Relaxed structures: R3m MoS2(0001) on P42/mmc PtS(112)

9 cells of MoS2(0001) on 2 of PtS(112), with [1-210] along [20-1]; the film is strained by +3.1% and −4.9% in the plane and +1.1% along its normal. The learned potential PET-MAD placed the film on the substrate, for up to three pairs of terminations. DFT then relaxed up to 6 Å on each side of the interface, with the rest of the substrate held and the rest of the film rigid, and the same atoms of each slab alone.

The strained slab of R3m MoS2(0001) alone (36 Mo and 72 S atoms), relaxed in r2SCAN+rVV10:
108
Lattice="4.9164 7.8512 0 -4.9164 7.8512 0 0 0 35.84" pbc="T T F"
S -0.21 4.006 7.062
S -1.848 6.623 7.062
S 1.429 6.623 7.064
S -3.488 9.24 7.063
S -0.209 9.24 7.062
S 3.068 9.241 7.063
S -1.849 11.859 7.062
S 1.429 11.858 7.063
S -0.21 14.474 7.061
Mo -0.21 0.541 8.625
Mo -1.849 3.158 8.625
Mo 1.429 3.158 8.625
Mo -3.488 5.775 8.625
Mo -0.21 5.775 8.626
Mo 3.068 5.775 8.626
Mo -1.849 8.392 8.625
Mo 1.429 8.393 8.625
Mo -0.21 11.009 8.624
S -0.21 4.005 10.187
S -1.849 6.622 10.188
S 1.429 6.622 10.187
S -3.486 9.238 10.187
S -0.21 9.24 10.188
S 3.068 9.239 10.187
S -1.849 11.856 10.188
S 1.428 11.856 10.187
S -0.21 14.473 10.188
S -0.212 2.158 13.22
S -1.851 4.775 13.22
S 1.426 4.775 13.22
S -3.49 7.392 13.22
S -0.213 7.392 13.22
S 3.065 7.392 13.22
S -1.851 10.009 13.22
S 1.426 10.009 13.22
S -0.212 12.626 13.22
Mo -0.212 3.929 14.784
Mo -1.85 6.545 14.784
Mo 1.427 6.545 14.784
Mo -3.489 9.163 14.784
Mo -0.212 9.163 14.784
Mo 3.066 9.163 14.784
Mo -1.851 11.78 14.784
Mo 1.427 11.78 14.784
Mo -0.212 14.397 14.784
S -0.211 2.16 16.347
S -1.85 4.777 16.347
S 1.428 4.777 16.347
S -3.489 7.394 16.347
S -0.211 7.394 16.347
S 3.067 7.394 16.347
S -1.85 10.011 16.347
S 1.428 10.011 16.347
S -0.211 12.628 16.347
S -0.212 0.413 19.489
S -1.851 3.03 19.489
S 1.426 3.03 19.489
S -3.49 5.647 19.489
S -0.213 5.647 19.489
S 3.065 5.647 19.489
S -1.851 8.264 19.489
S 1.426 8.264 19.489
S -0.212 10.881 19.489
Mo -0.212 2.184 21.052
Mo -1.851 4.801 21.052
Mo 1.427 4.801 21.052
Mo -3.489 7.418 21.052
Mo -0.212 7.418 21.052
Mo 3.066 7.418 21.052
Mo -1.85 10.035 21.052
Mo 1.427 10.035 21.052
Mo -0.212 12.652 21.052
S -0.211 0.415 22.615
S -1.85 3.032 22.615
S 1.428 3.032 22.615
S -3.489 5.649 22.615
S -0.211 5.649 22.615
S 3.067 5.649 22.615
S -1.85 8.266 22.615
S 1.428 8.266 22.615
S -0.211 10.883 22.615
S -0.215 3.79 25.653
S -1.854 6.407 25.653
S 1.424 6.407 25.653
S -3.493 9.024 25.653
S -0.215 9.024 25.653
S 3.062 9.024 25.653
S -1.854 11.641 25.653
S 1.424 11.641 25.653
S -0.215 14.258 25.653
Mo 1.424 2.946 27.215
Mo -0.215 5.563 27.215
Mo 3.062 5.563 27.215
Mo -1.854 8.18 27.215
Mo 1.424 8.18 27.215
Mo 4.701 8.18 27.215
Mo -0.215 10.797 27.215
Mo 3.062 10.797 27.215
Mo 1.424 13.414 27.215
S -0.214 3.793 28.779
S -1.853 6.41 28.779
S 1.425 6.41 28.779
S -3.492 9.027 28.779
S -0.214 9.027 28.779
S 3.064 9.027 28.779
S -1.853 11.644 28.779
S 1.425 11.644 28.779
S -0.214 14.261 28.779
